Relaxed structures: YIn6

Films of YIn6 were cut with (100) or (101) faces. Each has the bulk's composition, and bare surfaces. The in-plane lattice was held at the bulk's, and all atoms relaxed.

YIn6 (P4/nbm), relaxed in PBEsol:
{"group": "P4/nbm", "origin": 2, "cell": {"a": 6.541, "c": 8.379}, "sites": [["In", "4g", 0.25, 0.25, 0.1603], ["In", "8m", 0.0816, 0.5816, 0.3511], ["Y", "2c", 0.25, 0.75, 0]]}

The (100) surface of YIn6 (P4/nbm), 9.8 Å film, relaxed in r2SCAN:
21
Lattice="6.6301 0 0 0 8.3979 0 0 0 21.7438" pbc="T T F"
In 5.98 2.898 6.444
In 0.65 5.5 6.444
In 3.542 1.358 7.366
In 3.088 7.04 7.366
Y 0 0 7.958
In 1.388 2.884 8.642
In 5.243 5.513 8.642
In 4.426 2.919 9.701
In 2.204 5.479 9.701
Y 3.315 0 10.872
In 0 1.396 10.872
In 0 7.002 10.872
In 2.204 2.919 12.043
In 4.426 5.479 12.043
In 5.243 2.884 13.101
In 1.388 5.513 13.101
Y 0 0 13.786
In 3.088 1.358 14.378
In 3.542 7.04 14.378
In 0.65 2.898 15.299
In 5.98 5.5 15.299

The (100) surface of YIn6 (P4/nbm), 9.8 Å film, relaxed in PBEsol:
21
Lattice="6.541 0 0 0 8.3789 0 0 0 21.7438" pbc="T T F"
In 5.838 2.911 6.516
In 0.703 5.468 6.516
In 3.439 1.358 7.388
In 3.102 7.021 7.388
Y 0 0 7.984
In 1.333 2.89 8.683
In 5.208 5.489 8.683
In 4.363 2.905 9.711
In 2.178 5.473 9.711
Y 3.271 0 10.872
In 0 1.378 10.872
In 0 7.001 10.872
In 2.178 2.905 12.033
In 4.363 5.473 12.033
In 5.208 2.89 13.061
In 1.333 5.489 13.061
Y 0 0 13.76
In 3.102 1.358 14.356
In 3.439 7.021 14.356
In 0.703 2.911 15.228
In 5.838 5.468 15.228

The (101) surface of YIn6 (P4/nbm), 7.7 Å film, relaxed in r2SCAN:
21
Lattice="10.6995 0 0 0 6.6301 0 0 0 20.0401" pbc="T T F"
In 6.665 4.732 6.283
In 6.406 1.688 6.916
In 3.928 3.958 7.108
In 0.965 4.903 7.326
In 9.211 3.054 7.958
Y 8.784 6.43 7.967
In 0.956 1.236 8.304
In 5.663 6.109 8.923
In 3.691 1.724 9.19
In 2.894 4.964 9.795
Y 6.648 3.116 10.02
In 10.402 4.964 10.245
In 9.605 1.724 10.85
In 7.633 6.109 11.117
In 1.64 1.236 11.736
In 4.085 3.054 12.082
Y 4.512 6.43 12.073
In 1.632 4.903 12.715
In 9.368 3.958 12.932
In 6.89 1.688 13.124
In 6.631 4.732 13.757

The (101) surface of YIn6 (P4/nbm), 7.7 Å film, relaxed in PBEsol:
21
Lattice="10.6297 0 0 0 6.541 0 0 0 20.0401" pbc="T T F"
In 6.662 4.675 6.318
In 6.349 1.652 6.965
In 3.912 3.855 7.129
In 0.964 4.836 7.344
In 9.113 3.057 7.917
Y 8.733 6.378 8.007
In 0.955 1.281 8.318
In 5.629 5.983 8.937
In 3.683 1.687 9.246
In 2.864 4.897 9.797
Y 6.605 3.024 10.02
In 10.346 4.897 10.243
In 9.527 1.687 10.794
In 7.58 5.983 11.104
In 1.624 1.281 11.722
Y 4.476 6.378 12.033
In 4.096 3.057 12.123
In 1.616 4.836 12.696
In 9.297 3.855 12.911
In 6.861 1.652 13.075
In 6.548 4.675 13.722
